Relaxed point defects in MnMg4O5 (I4/m)

Each is one defect in a periodic cell, named by the atoms that it adds and removes. Nearby atoms may have rearranged, and its site needn't be the most stable one. Unless it was free, the lattice is the bulk crystal's, which may come from another functional.

One interstitial H atom (HMg16Mn4O20, net moment 1 μB), relaxed in r2SCAN+U with the lattice free:
41
Lattice="-0.018 -6.7723 4.2555 -6.7697 -0.0046 4.2766 -6.7516 -0.0133 -4.2481" pbc="T T T"
Mg -6.04 -2.045 -2.12
Mg -8.783 -0.72 -2.126
O -7.465 -4.685 0.011
Mg -5.421 -4.066 0.011
Mg -8.087 -2.685 0.008
O -6.045 -2.071 -0.009
Mg -10.812 -1.36 0.029
Mg -4.065 -1.335 0.007
O -8.837 -0.704 -0.001
O -2.064 -0.727 -0.014
O -10.121 -3.397 0.05
O -3.483 -3.333 0.071
O -6.757 -6.777 2.126
Mg -4.723 -6.088 2.132
O -9.467 -5.584 2.069
O -2.661 -5.469 2.127
Mg -7.421 -4.76 2.112
O -5.468 -4.107 2.149
O -1.285 -2.668 2.123
O -7.989 -2.564 2.071
Mg -6.045 -2.028 2.131
O -10.834 -1.314 2.148
O -4.096 -1.306 2.148
Mg -8.779 -0.677 2.137
O -12.199 -4.102 2.154
Mn -10.087 -3.408 2.207
Mn -3.38 -3.386 2.162
H -8.931 -3.972 3.046
O -4.686 -6.06 4.247
Mn -13.518 -6.784 4.273
Mn -6.764 -6.774 4.265
O -11.439 -6.061 4.284
Mg -9.468 -5.457 4.284
Mg -2.698 -5.433 4.253
O -7.463 -4.692 4.285
Mg -5.402 -4.073 4.278
Mg -8.076 -2.672 4.283
O -6.04 -2.087 4.275
O -6.754 -6.74 6.398
Mg -4.734 -6.085 6.389
Mg -7.444 -4.725 6.408
